Relaxed crystal structures

PbClF (P4/nmm), relaxed in rev-vdW-DF2:
{"group": "P4/nmm", "origin": 2, "cell": {"a": 4.113, "c": 7.244}, "sites": [["Pb", "2c", 0.25, 0.25, 0.207], ["F", "2a", 0.75, 0.25, 0], ["Cl", "2c", 0.25, 0.25, 0.6468]]}

SiHCl (P21/m), relaxed in rev-vdW-DF2:
{"group": "P2_1/m", "cell": {"a": 5.837, "b": 3.944, "c": 5.802, "beta": 113.25}, "sites": [["Si", "2e", 0.1187, 0.25, 0.0255], ["H", "2e", 0.3346, 0.25, 0.2739], ["Cl", "2e", 0.2589, 0.25, 0.745]]}

CaICl (P3m1), relaxed in rev-vdW-DF2:
{"group": "P3m1", "cell": {"a": 4.277, "c": 6.309}, "sites": [["Ca", "1a", 0, 0, 0], ["I", "1b", "1/3", "2/3", 0.3006], ["Cl", "1c", "2/3", "1/3", 0.8022]]}

CdBrCl (P3m1), relaxed in rev-vdW-DF2:
{"group": "P3m1", "cell": {"a": 3.931, "c": 6.042}, "sites": [["Cd", "1a", 0, 0, 0], ["Br", "1b", "1/3", "2/3", 0.2649], ["Cl", "1c", "2/3", "1/3", 0.7652]]}

CdClF (P4/nmm), relaxed in rev-vdW-DF2:
{"group": "P4/nmm", "origin": 2, "cell": {"a": 3.828, "c": 6.602}, "sites": [["Cd", "2c", 0.25, 0.25, 0.2079], ["F", "2a", 0.75, 0.25, 0], ["Cl", "2c", 0.25, 0.25, 0.6408]]}

PbBrCl (P3m1), relaxed in rev-vdW-DF2:
{"group": "P3m1", "cell": {"a": 4.385, "c": 5.977}, "sites": [["Pb", "1a", 0, 0, 0], ["Br", "1b", "1/3", "2/3", 0.2863], ["Cl", "1c", "2/3", "1/3", 0.754]]}

CdClF (R-3m), relaxed in rev-vdW-DF2:
{"group": "R-3m", "cell": {"a": 3.866, "c": 26.589}, "sites": [["Cd", "6c", 0, 0, 0.1072], ["F", "6c", 0, 0, 0.1946], ["Cl", "6c", 0, 0, 0.3882]]}
